Relaxed point defects in YNb3O6 (Cm)

Each is one defect in a periodic cell, named by the atoms that it adds and removes. Nearby atoms may have rearranged, and its site needn't be the most stable one. Unless it was free, the lattice is the bulk crystal's, which may come from another functional.

One Nb vacancy (Nb23O48Y8, net moment 1 μB), relaxed in PBEsol:
79
Lattice="-8.3864 0 -5.7688 1.6834 -8.6886 -5.7775 5.0196 0 17.3239" pbc="T T T"
O -2.39 -7.132 -7.015
O -4.953 -5.831 -7.042
Nb -5.862 -4.373 -5.823
Nb -0.851 -7.149 -5.708
Nb -3.298 -5.813 -5.707
O -5.031 -5.763 -4.461
O 0.012 -5.706 -4.485
O -2.463 -4.317 -4.477
O -5.064 -2.951 -4.476
O -2.411 -7.145 -4.404
Y -5.85 -4.34 -2.82
Y -0.834 -4.343 -2.829
O -4.172 -7.259 -1.308
O 0.865 -7.232 -1.29
O -1.647 -5.801 -1.307
O 0.803 -4.359 -1.293
O -4.244 -4.35 -1.265
O -1.633 -2.911 -1.269
O -4.073 -1.557 -1.238
O -6.865 0 -1.246
O -1.838 0 -1.226
Nb -2.524 -4.377 -0.051
Nb -2.533 -7.248 0.02
Nb 0 -5.805 0.034
Nb 0.027 -2.9 0.035
Nb 2.512 -7.291 0.051
Nb -4.982 -2.875 0.071
Nb -2.534 -1.539 0.07
O 0.793 -7.292 1.285
O -1.708 -5.758 1.301
O -4.146 -4.372 1.301
O 0.905 -4.357 1.301
O -1.672 -2.983 1.293
O 0.798 -1.39 1.293
O -1.682 0 1.294
O -4.095 -1.543 1.373
Y -5.013 0 2.696
Y -2.518 -4.345 2.949
Y -0.008 0 2.949
O -0.836 -7.24 4.472
O 1.693 -5.781 4.474
O -0.88 -4.33 4.484
O -3.331 -2.887 4.471
O 1.75 -2.857 4.504
O -0.818 -1.457 4.488
O -3.443 0 4.462
Nb 0.841 -4.315 5.724
Nb -1.723 0 5.706
Nb 0.825 -7.229 5.804
Nb -1.656 -5.789 5.813
Nb 3.348 -5.82 5.805
Nb -1.684 -2.883 5.812
Nb -4.217 -1.441 5.797
Nb 0.828 -1.398 5.828
O -0.885 -7.298 7.071
O 4.143 -7.308 7.067
O 1.639 -5.738 7.07
O -0.779 -4.332 7.078
O -3.391 -2.93 7.078
O 1.672 -2.926 7.085
O -0.89 -1.396 7.062
O -3.323 0 7.067
O 1.595 0 7.106
Y 0.853 -4.349 8.726
Y -1.688 0 8.714
O 2.531 -1.429 10.238
O 5.07 -5.778 10.277
O 2.459 -4.339 10.282
O 0.009 -2.907 10.251
O -2.519 -1.448 10.25
O -0.079 0 10.26
Nb 4.179 -4.312 11.496
Nb 1.65 0 11.489
Nb 1.665 -2.868 11.583
Nb -0.858 -1.46 11.581
O 2.459 -1.381 12.845
O 0.011 0 12.849
Y 1.475 0 14.61
Nb 4.966 0 17.266
